Relaxed point defects in Ca2SSe (P63/mmc)

Each is one defect in a periodic cell, named by the atoms that it adds and removes. Nearby atoms may have rearranged, and its site needn't be the most stable one. Unless it was free, the lattice is the bulk crystal's, which may come from another functional.

Se in place of one Ca atom (Ca27S14Se15, charge +1, atomic moments summing to 0.7 μB), loosely relaxed in r2SCAN+rVV10:
56
Lattice="-8.1283 -7.0393 0 -10.1603 3.5196 0 0 0 -13.6594" pbc="T T T"
S -4.065 -0.01 -13.658
S -10.142 -3.561 -13.601
S -6.121 -3.55 -13.605
Ca -12.228 -4.661 -12.109
Ca -10.163 -1.207 -12.063
Ca -6.096 -1.188 -12.06
Ca -2.001 -1.232 -12.138
Ca -14.214 -1.136 -12.106
Ca -8.153 2.278 -12.135
Se -8.136 -4.839 -11.644
Se -10.021 -5.8 -10.388
Se -16.405 -2.288 -10.388
Se -10.155 1.185 -10.258
Se -12.254 -2.324 -10.243
Se -4.04 -2.291 -10.248
Se -8.135 -2.213 -10.162
Se -6.071 1.227 -10.249
Ca -12.245 -4.604 -8.417
Ca -8.131 -4.582 -8.369
Ca -1.994 -1.198 -8.43
Ca -14.202 -1.077 -8.417
Ca -10.201 -1.143 -8.415
Ca -6.056 -1.116 -8.422
Ca -8.16 2.301 -8.432
S -8.125 -7.003 -6.871
S -14.266 -3.474 -6.875
S -4.023 0.048 -6.875
S -10.185 -3.5 -6.832
S -6.087 -3.488 -6.834
S -12.199 0.025 -6.815
S -8.131 0.013 -6.827
Ca -10.156 -5.858 -5.193
Ca -16.264 -2.333 -5.194
Ca -12.216 -2.339 -5.185
Ca -8.132 -2.333 -5.185
Ca -4.064 -2.32 -5.185
Ca -10.155 1.186 -5.195
Ca -6.093 1.183 -5.206
Se -12.189 -4.706 -3.42
Se -8.132 -4.697 -3.424
Se -14.238 -1.175 -3.411
Se -10.165 -1.208 -3.431
Se -6.106 -1.18 -3.416
Se -2.034 -1.18 -3.43
Se -8.121 2.343 -3.439
Ca -10.153 1.103 -1.673
Ca -10.127 -5.888 -1.596
Ca -16.297 -2.357 -1.6
Ca -12.195 -2.378 -1.635
Ca -8.13 -2.407 -1.585
Ca -4.076 -2.356 -1.628
Ca -6.099 1.157 -1.639
S -10.156 3.362 -0.099
S -14.242 -3.523 -0.012
S -8.122 -0.05 -0.015
S -12.191 -0.043 -0.031

Se in place of one Ca atom (Ca27S14Se15, charge -3, atomic moments summing to 0.6 μB), relaxed in r2SCAN+rVV10:
56
Lattice="-8.1283 -7.0393 0 -10.1603 3.5196 0 0 0 -13.6594" pbc="T T T"
S -4.078 -0.048 -13.656
S -12.156 -0.042 -13.64
Ca -12.146 -4.727 -12.062
Ca -14.298 -1.202 -12.062
Ca -2.005 -1.168 -12.052
Ca -10.042 -1.426 -12.037
Ca -6.193 -1.407 -12.023
Ca -8.188 2.34 -12.035
Se -8.063 -3.582 -11.853
Se -6.067 1.154 -10.271
Se -10.311 -5.976 -10.18
Se -16.108 -2.494 -10.166
Se -12.165 -2.357 -10.234
Se -4.078 -2.404 -10.22
Se -10.219 1.177 -10.234
Se -8.148 -1.802 -9.814
Ca -8.122 -4.572 -8.982
Ca -12.198 -4.702 -8.465
Ca -8.123 2.286 -8.456
Ca -14.245 -1.217 -8.449
Ca -2.035 -1.163 -8.442
Ca -5.98 -1.094 -8.357
Ca -10.291 -1.095 -8.34
S -10.163 -3.516 -6.854
S -6.108 -3.522 -6.861
S -10.158 3.517 -6.861
S -14.22 -3.553 -6.806
S -12.254 0.019 -6.777
S -4.038 0.02 -6.759
S -8.124 0.03 -6.723
Ca -16.291 -2.353 -5.263
Ca -10.12 -5.839 -5.244
Ca -12.184 -2.386 -5.214
Ca -8.135 -2.366 -5.208
Ca -4.109 -2.349 -5.205
Ca -10.153 1.186 -5.2
Ca -6.102 1.166 -5.169
Se -14.26 -1.193 -3.523
Se -1.995 -1.159 -3.475
Se -12.203 -4.733 -3.447
Se -8.133 -4.712 -3.42
Se -10.157 -1.205 -3.429
Se -6.122 -1.201 -3.401
Se -8.122 2.336 -3.415
Ca -12.333 -2.307 -1.681
Ca -3.929 -2.316 -1.686
Ca -10.153 -5.892 -1.572
Ca -16.297 -2.389 -1.588
Ca -10.144 1.101 -1.598
Ca -6.092 1.126 -1.59
Ca -8.123 -2.524 -1.396
S -5.76 -3.557 -0.307
S -10.494 -3.533 -0.275
S -10.175 3.39 -0.073
S -14.274 -3.575 0
S -8.111 -0.035 -0.003

Ca in place of one S atom (Ca29S13Se14, charge +2), loosely relaxed in r2SCAN+rVV10:
56
Lattice="-8.1283 -7.0393 0 -10.1603 3.5196 0 0 0 -13.6594" pbc="T T T"
S -14.16 -3.534 -13.611
S -10.178 -3.454 -13.613
S -6.05 -3.476 -13.593
S -8.109 -0.062 -13.593
S -12.236 -0.04 -13.617
S -4.121 0.014 -13.596
Ca -8.125 -4.701 -12.027
Ca -2.026 -1.166 -12.03
Ca -8.138 2.348 -12.028
Ca -12.196 -4.682 -11.933
Ca -14.209 -1.172 -11.935
Ca -10.166 -1.181 -11.932
Ca -6.094 -1.174 -11.942
Se -10.141 -5.874 -10.244
Se -16.272 -2.355 -10.246
Se -8.126 -2.371 -10.214
Se -12.193 -2.346 -10.182
Se -4.042 -2.334 -10.213
Se -10.164 1.196 -10.241
Se -6.116 1.187 -10.215
Ca -12.19 -4.702 -8.431
Ca -8.129 -4.709 -8.436
Ca -14.232 -1.17 -8.429
Ca -10.152 -1.167 -8.433
Ca -6.095 -1.172 -8.443
Ca -2.02 -1.164 -8.437
Ca -8.14 2.355 -8.437
S -14.229 -3.529 -6.817
S -10.15 -3.52 -6.817
S -6.097 -3.522 -6.815
S -12.195 0.011 -6.817
S -8.13 0.001 -6.813
S -4.064 0.001 -6.814
S 0 -0.001 -6.759
Ca -10.207 -5.829 -5.251
Ca -16.201 -2.327 -5.251
Ca -12.192 -2.345 -5.263
Ca -8.099 -2.332 -5.246
Ca -4.091 -2.333 -5.249
Ca -10.171 1.117 -5.249
Ca -6.096 1.14 -5.247
Se -12.312 -4.652 -3.453
Se -10.132 -1.293 -3.45
Se -14.134 -1.096 -3.452
Se -8.117 -4.655 -3.388
Se -6.09 -1.175 -3.388
Se -2.078 -1.182 -3.384
Se -8.103 2.312 -3.384
Ca -0.003 0.002 -2.204
Ca -8.068 -2.383 -1.563
Ca -12.191 -2.345 -1.613
Ca -4.062 -2.277 -1.56
Ca -6.156 1.139 -1.561
Ca -10.599 -5.604 -1.518
Ca -15.82 -2.096 -1.513
Ca -10.155 0.672 -1.524

Ca in place of one S atom (Ca29S13Se14, charge +4), loosely relaxed in r2SCAN+rVV10:
56
Lattice="-8.1283 -7.0393 0 -10.1603 3.5196 0 0 0 -13.6594" pbc="T T T"
S -14.241 -3.54 -13.643
S -10.134 -3.532 -13.644
S -6.093 -3.547 -13.604
S -12.202 0.026 -13.643
S -8.158 0.009 -13.608
S -4.051 0.018 -13.606
Ca -12.161 -4.675 -11.951
Ca -14.223 -1.21 -11.952
Ca -10.191 -1.159 -11.954
Ca -8.128 -4.494 -11.859
Ca -2.209 -1.272 -11.863
Ca -6.099 -1.173 -11.949
Ca -7.952 2.246 -11.862
Se -10.113 -5.887 -10.287
Se -16.294 -2.376 -10.287
Se -10.166 1.225 -10.292
Se -4.119 -2.386 -10.172
Se -12.192 -2.345 -10.214
Se -8.138 -2.278 -10.173
Se -6.032 1.148 -10.171
Ca -12.156 -4.681 -8.432
Ca -8.117 -4.711 -8.415
Ca -14.231 -1.208 -8.431
Ca -6.096 -1.173 -8.391
Ca -2.021 -1.153 -8.415
Ca -10.186 -1.148 -8.432
Ca -8.148 2.349 -8.415
S -14.246 -3.55 -6.828
S -10.118 -3.526 -6.828
S -6.084 -3.546 -6.807
S -12.203 0.039 -6.829
S -8.157 0.005 -6.808
S -4.047 0.024 -6.808
S -8.127 -7.038 -6.746
Ca -10.196 -5.819 -5.263
Ca -16.194 -2.341 -5.263
Ca -12.187 -2.345 -5.345
Ca -8.064 -2.345 -5.266
Ca -4.09 -2.293 -5.264
Ca -10.182 1.12 -5.262
Ca -6.128 1.12 -5.264
Se -12.421 -4.592 -3.513
Se -10.124 -1.417 -3.509
Se -14.024 -1.032 -3.516
Se -6.089 -1.175 -3.377
Se -8.102 -4.721 -3.294
Se -2.02 -1.129 -3.287
Se -8.174 2.338 -3.291
Ca -8.127 -7.035 -1.988
Ca -10.727 -5.552 -1.694
Ca -15.695 -2.017 -1.693
Ca -10.163 0.532 -1.698
Ca -8.053 -2.38 -1.567
Ca -12.188 -2.347 -1.609
Ca -4.071 -2.262 -1.566
Ca -6.172 1.125 -1.567

Ca in place of one S atom (Ca29S13Se14, charge -2), relaxed in r2SCAN+rVV10:
56
Lattice="-8.1283 -7.0393 0 -10.1603 3.5196 0 0 0 -13.6594" pbc="T T T"
S -14.152 -3.514 -13.616
S -10.19 -3.468 -13.597
S -5.988 -3.458 -13.595
S -12.233 -0.089 -13.591
S -8.131 -0.11 -13.589
S -4.196 0.05 -13.592
Ca -8.106 -4.744 -12.133
Ca -2.024 -1.145 -12.135
Ca -8.131 2.337 -12.106
Ca -12.206 -4.677 -11.982
Ca -14.212 -1.172 -11.97
Ca -10.168 -1.203 -11.976
Ca -6.101 -1.184 -11.986
Se -10.147 -5.868 -10.251
Se -10.158 1.189 -10.251
Se -16.263 -2.367 -10.247
Se -12.191 -2.351 -10.179
Se -8.136 -2.388 -10.226
Se -4.035 -2.323 -10.218
Se -6.127 1.182 -10.211
Ca -12.196 -4.705 -8.424
Ca -8.13 -4.712 -8.438
Ca -14.231 -1.167 -8.425
Ca -10.151 -1.167 -8.43
Ca -6.103 -1.181 -8.427
Ca -2.027 -1.16 -8.438
Ca -8.146 2.353 -8.422
S -14.223 -3.512 -6.819
S -10.15 -3.514 -6.826
S -6.082 -3.523 -6.82
S -12.188 0.012 -6.822
S -8.131 -0.003 -6.815
S -4.071 0.01 -6.813
S 0.001 0 -6.8
Ca -10.176 -5.834 -5.226
Ca -16.236 -2.339 -5.213
Ca -12.182 -2.341 -5.237
Ca -8.092 -2.349 -5.218
Ca -4.068 -2.306 -5.222
Ca -10.163 1.154 -5.207
Ca -6.121 1.169 -5.216
Se -12.283 -4.669 -3.444
Se -8.11 -4.684 -3.426
Se -10.117 -1.266 -3.435
Se -6.091 -1.172 -3.371
Se -14.131 -1.081 -3.443
Se -2.038 -1.145 -3.434
Se -8.125 2.344 -3.411
Ca -8.132 -7.033 -1.968
Ca -8.089 -2.452 -1.551
Ca -12.19 -2.36 -1.591
Ca -6.214 1.187 -1.55
Ca -10.555 -5.673 -1.493
Ca -3.988 -2.252 -1.549
Ca -15.885 -2.12 -1.542
Ca -10.186 0.746 -1.494

Ca in place of one S atom (Ca29S13Se14, charge +3, atomic moments summing to 0.2 μB), loosely relaxed in r2SCAN+rVV10:
56
Lattice="-8.1283 -7.0393 0 -10.1603 3.5196 0 0 0 -13.6594" pbc="T T T"
S -14.193 -3.539 -13.62
S -10.158 -3.484 -13.622
S -6.07 -3.505 -13.591
S -12.226 -0.012 -13.622
S -8.126 -0.027 -13.593
S -4.089 0.012 -13.593
Ca -12.181 -4.675 -11.937
Ca -8.128 -4.606 -11.943
Ca -14.213 -1.191 -11.938
Ca -10.181 -1.172 -11.939
Ca -6.097 -1.174 -11.938
Ca -2.109 -1.218 -11.943
Ca -8.05 2.302 -11.942
Se -10.132 -5.879 -10.256
Se -16.281 -2.361 -10.257
Se -10.161 1.205 -10.257
Se -4.07 -2.356 -10.195
Se -12.191 -2.345 -10.191
Se -8.135 -2.336 -10.195
Se -6.084 1.174 -10.195
Ca -12.177 -4.691 -8.43
Ca -8.126 -4.709 -8.423
Ca -14.229 -1.186 -8.43
Ca -10.169 -1.16 -8.43
Ca -6.096 -1.173 -8.424
Ca -2.019 -1.164 -8.423
Ca -8.142 2.355 -8.423
S -14.235 -3.537 -6.824
S -10.138 -3.52 -6.825
S -6.093 -3.53 -6.817
S -12.201 0.02 -6.824
S -8.138 0.004 -6.817
S -4.057 0.007 -6.817
S 0 0 -6.75
Ca -10.209 -5.82 -5.265
Ca -16.192 -2.329 -5.264
Ca -12.19 -2.346 -5.299
Ca -8.088 -2.334 -5.258
Ca -4.094 -2.321 -5.257
Ca -10.176 1.109 -5.264
Ca -6.103 1.133 -5.258
Se -12.347 -4.627 -3.477
Se -10.133 -1.335 -3.474
Se -14.094 -1.077 -3.478
Se -8.112 -4.666 -3.357
Se -6.09 -1.174 -3.388
Se -2.067 -1.169 -3.353
Se -8.118 2.315 -3.353
Ca -8.129 -7.036 -2.179
Ca -10.651 -5.58 -1.589
Ca -8.062 -2.372 -1.564
Ca -12.191 -2.344 -1.609
Ca -4.074 -2.276 -1.564
Ca -15.765 -2.066 -1.586
Ca -10.163 0.612 -1.59
Ca -6.152 1.13 -1.564

Ca in place of one S atom (Ca29S13Se14, charge +1, atomic moments summing to 0.3 μB), relaxed in r2SCAN+rVV10:
56
Lattice="-8.1283 -7.0393 0 -10.1603 3.5196 0 0 0 -13.6594" pbc="T T T"
S -14.152 -3.522 -13.611
S -10.17 -3.486 -13.613
S -6.015 -3.448 -13.597
S -12.242 -0.101 -13.595
S -8.136 -0.057 -13.596
S -4.183 0.035 -13.576
Ca -8.099 -4.703 -12.054
Ca -2.034 -1.171 -12.09
Ca -6.108 -1.169 -11.955
Ca -8.128 2.361 -12.048
Ca -12.207 -4.679 -11.944
Ca -14.211 -1.173 -11.944
Ca -10.17 -1.201 -11.945
Se -10.143 -5.871 -10.257
Se -10.158 1.186 -10.255
Se -16.265 -2.351 -10.237
Se -8.128 -2.366 -10.214
Se -12.192 -2.349 -10.175
Se -4.054 -2.335 -10.217
Se -6.115 1.183 -10.209
Ca -2.023 -1.17 -8.467
Ca -12.194 -4.702 -8.432
Ca -8.133 -4.703 -8.448
Ca -14.229 -1.166 -8.429
Ca -10.152 -1.169 -8.434
Ca -6.095 -1.174 -8.442
Ca -8.136 2.352 -8.446
S -8.123 -7.036 -6.788
S -14.231 -3.522 -6.814
S -10.149 -3.523 -6.815
S -6.097 -3.522 -6.818
S -12.187 0.009 -6.822
S -8.13 0 -6.814
S -4.063 0.004 -6.823
Ca -12.186 -2.348 -5.256
Ca -10.195 -5.841 -5.233
Ca -16.217 -2.329 -5.219
Ca -8.1 -2.339 -5.228
Ca -4.081 -2.325 -5.243
Ca -10.169 1.131 -5.232
Ca -6.103 1.148 -5.233
Se -2.053 -1.17 -3.452
Se -14.108 -1.091 -3.459
Se -12.303 -4.661 -3.448
Se -8.119 -4.663 -3.378
Se -10.136 -1.281 -3.443
Se -6.086 -1.176 -3.383
Se -8.113 2.334 -3.382
Ca -0.014 -0.002 -2.091
Ca -12.179 -2.367 -1.605
Ca -8.074 -2.384 -1.558
Ca -3.997 -2.253 -1.557
Ca -6.176 1.156 -1.556
Ca -10.599 -5.676 -1.497
Ca -15.816 -2.079 -1.534
Ca -10.217 0.706 -1.5

Ca in place of one S atom (Ca29S13Se14, charge -1, atomic moments summing to 0.4 μB), relaxed in r2SCAN+rVV10:
56
Lattice="-8.1283 -7.0393 0 -10.1603 3.5196 0 0 0 -13.6594" pbc="T T T"
S -14.144 -3.513 -13.606
S -10.214 -3.452 -13.595
S -5.982 -3.45 -13.591
S -12.226 -0.083 -13.597
S -8.122 -0.127 -13.59
S -4.186 0.055 -13.589
Ca -8.114 -4.721 -12.116
Ca -2.014 -1.15 -12.113
Ca -8.148 2.336 -12.105
Ca -12.218 -4.672 -11.956
Ca -14.202 -1.171 -11.96
Ca -10.169 -1.201 -11.96
Ca -6.099 -1.181 -11.971
Se -10.157 -5.866 -10.255
Se -16.261 -2.354 -10.256
Se -8.128 -2.365 -10.218
Se -12.191 -2.346 -10.17
Se -4.047 -2.335 -10.216
Se -10.159 1.174 -10.248
Se -6.116 1.178 -10.212
Ca -8.13 -4.705 -8.464
Ca -2.026 -1.17 -8.463
Ca -8.14 2.353 -8.454
Ca -12.2 -4.703 -8.423
Ca -14.232 -1.168 -8.424
Ca -10.152 -1.172 -8.422
Ca -6.1 -1.176 -8.435
S -8.127 -7.037 -6.808
S -14.231 -3.518 -6.821
S -10.148 -3.528 -6.823
S -6.088 -3.518 -6.824
S -12.187 0.015 -6.818
S -8.126 0.001 -6.82
S -4.063 0.005 -6.819
Ca -12.185 -2.345 -5.251
Ca -10.181 -5.844 -5.21
Ca -16.232 -2.333 -5.211
Ca -8.096 -2.349 -5.22
Ca -4.071 -2.315 -5.224
Ca -10.158 1.147 -5.209
Ca -6.113 1.161 -5.22
Se -12.298 -4.653 -3.442
Se -8.114 -4.681 -3.433
Se -10.132 -1.286 -3.439
Se -6.092 -1.171 -3.374
Se -2.029 -1.167 -3.423
Se -14.122 -1.091 -3.447
Se -8.121 2.346 -3.425
Ca -8.123 -7.027 -1.964
Ca -8.085 -2.46 -1.551
Ca -12.193 -2.352 -1.594
Ca -3.998 -2.25 -1.556
Ca -6.226 1.181 -1.553
Ca -10.556 -5.657 -1.494
Ca -15.876 -2.113 -1.526
Ca -10.173 0.736 -1.501

Ca in place of one Se atom (Ca29S14Se13, charge +2), loosely relaxed in r2SCAN+rVV10:
56
Lattice="-8.1283 -7.0393 0 -10.1603 3.5196 0 0 0 -13.6594" pbc="T T T"
S -6.042 -3.539 -13.628
S -4.105 -0.072 -13.614
S -8.089 0.047 -13.601
S -10.129 3.471 -13.625
Ca -12.169 -4.708 -12.052
Ca -8.105 -4.716 -12.05
Ca -14.187 -1.197 -12.022
Ca -10.142 -1.192 -12.046
Ca -6.071 -1.194 -11.972
Ca -2.003 -1.23 -11.992
Ca -8.089 2.359 -12.001
Se -10.14 -5.873 -10.251
Se -12.137 -2.384 -10.251
Se -8.142 -2.382 -10.249
Se -4.034 -2.384 -10.249
Se -16.237 -2.337 -10.249
Se -10.121 1.133 -10.248
Se -6.047 1.179 -10.248
Ca -14.186 -1.196 -8.476
Ca -10.141 -1.194 -8.45
Ca -6.071 -1.194 -8.523
Ca -2.003 -1.229 -8.503
Ca -8.09 2.358 -8.494
Ca -12.167 -4.706 -8.447
Ca -8.106 -4.717 -8.449
S -6.042 -3.542 -6.87
S -4.101 -0.071 -6.884
S -8.089 0.043 -6.895
S -10.131 3.473 -6.871
S -14.218 -3.514 -6.825
S -12.152 -0.015 -6.83
S -10.074 -3.575 -6.584
Ca -10.215 -6.182 -5.396
Ca -7.873 -2.162 -5.39
Ca -12.263 -2.307 -5.257
Ca -6.096 1.193 -5.253
Ca -4.04 -2.411 -5.23
Ca -16.304 -2.337 -5.212
Ca -10.107 1.172 -5.248
Se -12.169 -4.772 -3.421
Ca -9.619 -3.846 -3.396
Se -14.256 -1.2 -3.421
Se -10.084 -1.168 -3.42
Se -1.992 -1.245 -3.421
Se -6.016 -1.149 -3.421
Se -8.104 2.352 -3.419
Ca -4.041 -2.412 -1.612
Ca -16.305 -2.334 -1.63
Ca -12.268 -2.303 -1.584
Ca -10.107 1.171 -1.592
Ca -6.095 1.196 -1.589
Ca -10.217 -6.196 -1.44
Ca -7.865 -2.15 -1.449
S -10.068 -3.576 -0.268
S -14.217 -3.515 -0.014
S -12.153 -0.014 -0.008

Ca in place of one Se atom (Ca29S14Se13, charge +4), loosely relaxed in r2SCAN+rVV10:
56
Lattice="-8.1283 -7.0393 0 -10.1603 3.5196 0 0 0 -13.6594" pbc="T T T"
S -14.08 -3.58 -13.584
S -4.18 -0.06 -13.559
S -8.158 0.078 -13.629
Ca -8.12 -4.682 -12.056
Ca -14.187 -1.155 -11.987
Ca -6.159 -1.192 -11.974
Ca -2.064 -1.197 -12.016
Ca -10.187 -1.147 -12.007
Ca -8.085 2.374 -12.002
Ca -12.15 -4.695 -11.949
Se -10.097 -5.901 -10.249
Se -8.182 -2.368 -10.249
Se -16.266 -2.327 -10.248
Se -12.175 -2.332 -10.249
Se -4.073 -2.336 -10.249
Se -10.153 1.237 -10.248
Se -6.104 1.181 -10.249
Ca -12.149 -4.694 -8.548
Ca -14.187 -1.155 -8.509
Ca -6.159 -1.191 -8.523
Ca -2.065 -1.196 -8.481
Ca -10.186 -1.147 -8.49
Ca -8.083 2.374 -8.496
Ca -8.121 -4.681 -8.44
S -14.079 -3.579 -6.914
S -4.18 -0.059 -6.938
S -8.158 0.079 -6.869
S -10.131 -3.497 -6.811
S -6.105 -3.517 -6.816
S -12.207 0.029 -6.819
S -8.125 -6.828 -6.365
Ca -10.562 -5.847 -5.465
Ca -15.84 -2.342 -5.458
Ca -8.112 -2.181 -5.362
Ca -4.112 -2.341 -5.26
Ca -10.187 1.085 -5.261
Ca -6.109 1.141 -5.267
Ca -12.129 -2.318 -5.246
Ca -8.129 -6.487 -3.419
Se -12.159 -4.666 -3.42
Se -10.097 -1.231 -3.42
Se -6.15 -1.219 -3.42
Se -14.245 -1.139 -3.42
Se -2.111 -1.102 -3.419
Se -8.057 2.409 -3.419
Ca -12.129 -2.319 -1.594
Ca -4.112 -2.341 -1.58
Ca -10.188 1.084 -1.578
Ca -6.108 1.14 -1.573
Ca -8.112 -2.181 -1.479
Ca -10.563 -5.847 -1.374
Ca -15.84 -2.341 -1.381
S -8.126 -6.83 -0.472
S -10.13 -3.498 -0.027
S -6.105 -3.517 -0.023
S -12.208 0.027 -0.02

Ca in place of one Se atom (Ca29S14Se13, charge +3, atomic moments summing to 0.2 μB), loosely relaxed in r2SCAN+rVV10:
56
Lattice="-8.1283 -7.0393 0 -10.1603 3.5196 0 0 0 -13.6594" pbc="T T T"
S -6.054 -3.552 -13.653
S -14.184 -3.529 -13.654
S -4.13 -0.085 -13.598
S -8.099 0.073 -13.582
S -10.128 3.491 -13.649
Ca -8.102 -4.717 -12.05
Ca -12.173 -4.729 -12.03
Ca -14.184 -1.191 -12.011
Ca -10.141 -1.18 -12.032
Ca -6.086 -1.205 -11.964
Ca -2.006 -1.225 -11.987
Ca -8.092 2.373 -11.986
Se -10.133 -5.871 -10.25
Se -12.132 -2.391 -10.25
Se -8.15 -2.389 -10.249
Se -4.04 -2.38 -10.249
Se -16.236 -2.325 -10.249
Se -10.126 1.142 -10.248
Se -6.056 1.17 -10.248
Ca -12.17 -4.726 -8.467
Ca -14.184 -1.19 -8.486
Ca -10.141 -1.182 -8.464
Ca -6.086 -1.205 -8.532
Ca -2.007 -1.225 -8.509
Ca -8.092 2.372 -8.51
Ca -8.103 -4.718 -8.448
S -4.128 -0.084 -6.9
S -8.099 0.071 -6.915
S -6.054 -3.554 -6.845
S -14.185 -3.528 -6.845
S -12.149 -0.014 -6.832
S -10.13 3.492 -6.848
S -10.035 -3.599 -6.494
Ca -10.271 -6.204 -5.43
Ca -7.884 -2.104 -5.424
Ca -16.208 -2.391 -5.276
Ca -12.26 -2.296 -5.262
Ca -10.11 1.184 -5.256
Ca -6.101 1.185 -5.262
Ca -4.043 -2.411 -5.241
Se -12.172 -4.787 -3.421
Ca -9.661 -3.823 -3.405
Se -14.266 -1.195 -3.42
Se -10.069 -1.161 -3.421
Se -6.039 -1.184 -3.421
Se -1.976 -1.21 -3.42
Se -8.109 2.368 -3.419
Ca -16.209 -2.391 -1.564
Ca -4.044 -2.411 -1.599
Ca -12.262 -2.294 -1.578
Ca -10.11 1.184 -1.583
Ca -6.1 1.186 -1.578
Ca -10.272 -6.212 -1.407
Ca -7.878 -2.097 -1.416
S -10.029 -3.601 -0.355
S -12.15 -0.013 -0.006
